Relaxed surfaces of MoAsAgS (Pmn21)

Miller indices refer to the conventional cell with roughly a = 3.3 Å, b = 8.0 Å, c = 5.7 Å. A slab's termination, or an adsorbate's site, needn't be the most stable one. Unless it was free, the lattice is the bulk crystal's, which may come from another functional.

A (010) slab (4 Ag, 4 As, 4 Mo and 4 S atoms), relaxed in r2SCAN+rVV10 with the first 6 atoms held:
16
Lattice="3.2584 0 0 0 5.6659 0 0 0 28.4386" pbc="T T F"
Ag 0 3.77 12.866
Ag 1.629 0.937 13.103
As 0 3.767 15.335
S 1.629 0.962 15.535
Mo 1.629 2.832 17.012
Mo 0 5.665 17.002
As 0 3.793 7.176
S 1.629 0.923 7.454
Mo 0 5.634 8.934
Mo 1.629 2.797 8.969
S 0 3.752 10.42
As 1.629 0.923 10.642
S 0 3.785 18.459
As 1.629 0.961 18.74
Ag 0 3.087 21.005
Ag 1.629 5.384 21.015

A (010) slab (4 Ag, 4 As, 4 Mo and 4 S atoms), relaxed in r2SCAN+rVV10:
16
Lattice="3.2584 0 0 0 5.6659 0 0 0 30.4333" pbc="T T F"
Ag 1.629 3.287 7.757
As 0 4.265 9.526
S 1.629 1.43 9.703
Mo 0 0.488 11.178
Mo 1.629 3.291 11.212
S 0 4.274 12.658
As 1.629 1.406 12.874
Ag 0 4.251 15.09
Ag 1.629 1.418 15.343
As 0 4.239 17.559
S 1.629 1.441 17.775
Mo 0 0.458 19.221
Mo 1.629 3.321 19.255
S 0 4.263 20.73
As 1.629 1.432 20.908
Ag 0 0.454 22.677

A (021) slab (8 Ag, 8 As, 8 Mo and 8 S atoms), relaxed in r2SCAN+rVV10 with the first 12 atoms held:
32
Lattice="3.2584 0 0 0 13.8975 0 0 0 27.5219" pbc="T T F"
Mo 1.629 2.306 11.396
As 1.629 13.692 11.656
Ag 0 10.092 11.838
S 1.629 6.256 12.389
Mo 0 4.622 13.027
S 0 2.242 13.149
Ag 1.629 12.264 13.672
As 0 8.66 13.85
Mo 1.629 6.926 14.676
As 1.629 4.414 14.936
Ag 0 0.814 15.118
S 1.629 10.876 15.669
As 0 13.234 7.246
As 0 9.64 7.3
Mo 1.629 11.477 8.202
S 1.629 1.657 9.074
Ag 1.629 8.66 9.146
Mo 0 0.04 9.738
S 0 11.549 9.933
Ag 0 6.816 10.295
As 0 4.087 10.51
Mo 0 9.252 16.319
S 0 6.868 16.418
Ag 1.629 2.835 16.949
As 0 13.231 16.983
Mo 1.629 11.581 18.007
Ag 0 4.795 18.228
As 1.629 9.055 18.269
Mo 0 0 19.232
S 1.629 1.684 19.186
Ag 1.629 6.725 19.358
S 0 11.64 19.822

A (011) slab (6 Ag, 6 As, 6 Mo and 6 S atoms), relaxed in r2SCAN+rVV10 with the first 8 atoms held:
24
Lattice="3.2584 0 0 0 9.8403 0 0 0 27.7757" pbc="T T F"
Ag 0 5.557 11.922
As 1.629 9.012 12.951
As 0 3.536 13.342
Mo 1.629 1.626 13.543
Ag 1.629 6.994 14.376
S 0 0.982 15.174
S 1.629 5.02 15.796
Mo 0 3.266 15.853
As 0 6.813 7.404
As 0 0.335 8.63
Ag 1.629 5.218 8.746
Mo 1.629 8.191 8.923
Ag 0 3.285 9.709
S 0 7.574 10.559
Mo 0 0.026 11.227
S 1.629 1.779 11.181
Ag 0 8.836 16.451
As 1.629 2.425 17.616
As 0 6.815 17.769
Mo 1.629 4.903 18.209
Ag 1.629 0.216 18.843
S 0 4.358 19.936
Mo 0 6.688 20.107
S 1.629 8.312 20.611

A (131) slab (12 Ag, 12 As, 12 Mo and 12 S atoms), relaxed in r2SCAN+rVV10 with the first 21 atoms held:
48
Lattice="6.536 0 0 -1.6629 11.6848 0 0 0 26.5745" pbc="T T F"
Ag -0.019 5.422 11.18
S 4.895 9.299 11.18
S 4.914 1.69 11.37
Ag 3.249 5.585 11.352
As 1.622 1.837 11.505
Mo -0.02 9.64 12.893
Mo 3.248 9.633 12.885
As -0.021 7.123 12.97
Ag 4.893 3.373 13.125
S 3.27 7.251 13.125
Ag 1.625 3.537 13.297
S 1.627 11.326 13.314
As 4.871 11.474 13.45
Mo 1.624 7.585 14.83
Mo 4.892 7.592 14.838
As 4.89 5.075 14.915
Ag 3.268 1.325 15.07
S 1.646 5.203 15.069
Ag 0 1.489 15.242
S 0.002 9.278 15.259
As 3.247 9.425 15.395
S 3.237 1.797 7.425
S -0.013 3.215 7.872
Ag 5.072 5.387 8.767
Ag 1.42 5.493 8.791
Mo 1.563 1.931 9.021
Mo 4.953 1.943 9.047
As 3.218 11.137 8.984
S -0.031 11.269 9.179
Ag 3.326 7.588 9.415
Ag -0.135 7.68 9.542
As 3.218 3.834 9.646
Mo 6.523 0.007 10.892
As 1.645 9.151 10.948
Mo 1.603 11.674 10.932
S -0.019 3.281 16.712
Mo 3.235 5.489 16.822
Mo 0.022 5.573 16.782
As 3.278 2.825 16.964
Ag 3.794 11.342 17.135
S 4.865 7.224 17.23
Ag 1.691 0.554 17.373
As 1.714 7.423 17.419
Mo 1.371 3.443 18.512
Mo 5.137 3.475 18.523
As -0.142 1.352 19.092
S 3.242 4.894 19.195
As 0.02 5.377 19.368

A (010) slab (12 Ag, 12 As, 12 Mo and 12 S atoms), relaxed in r2SCAN+rVV10 with the first 18 atoms held:
48
Lattice="3.2584 0 0 0 16.9978 0 0 0 30.9086" pbc="T T F"
S 0 3.795 12.903
S 0 9.461 12.903
S 0 15.127 12.903
As 1.629 0.935 13.103
As 1.629 6.6 13.103
As 1.629 12.266 13.103
Ag 0 3.77 15.335
Ag 0 9.436 15.335
Ag 0 15.102 15.335
Ag 1.629 0.937 15.573
Ag 1.629 6.603 15.573
Ag 1.629 12.269 15.573
As 0 3.767 17.805
As 0 9.433 17.805
As 0 15.099 17.805
S 1.629 0.962 18.005
S 1.629 6.628 18.005
S 1.629 12.294 18.005
Ag 1.629 1.032 5.878
Ag 0 2.567 7.437
Ag 0 16.715 7.658
Ag 1.629 4.862 7.871
As 0 9.482 9.659
As 0 15.127 9.696
As 0 3.748 9.785
S 1.629 6.636 9.924
S 1.629 12.271 9.925
S 1.629 0.941 9.952
Mo 0 0 11.432
Mo 0 5.671 11.413
Mo 1.629 8.5 11.441
Mo 0 11.317 11.394
Mo 1.629 14.168 11.423
Mo 1.629 2.814 11.456
Mo 1.629 2.819 19.519
Mo 0 5.667 19.492
Mo 1.629 8.494 19.464
Mo 0 11.337 19.45
Mo 1.629 14.164 19.518
Mo 0 16.994 19.456
S 0 9.477 20.876
S 0 3.771 20.989
S 0 15.137 20.982
As 1.629 6.646 21.224
As 1.629 12.267 21.215
As 1.629 0.983 21.265
Ag 0 8.016 23.084
Ag 1.629 10.383 23.188
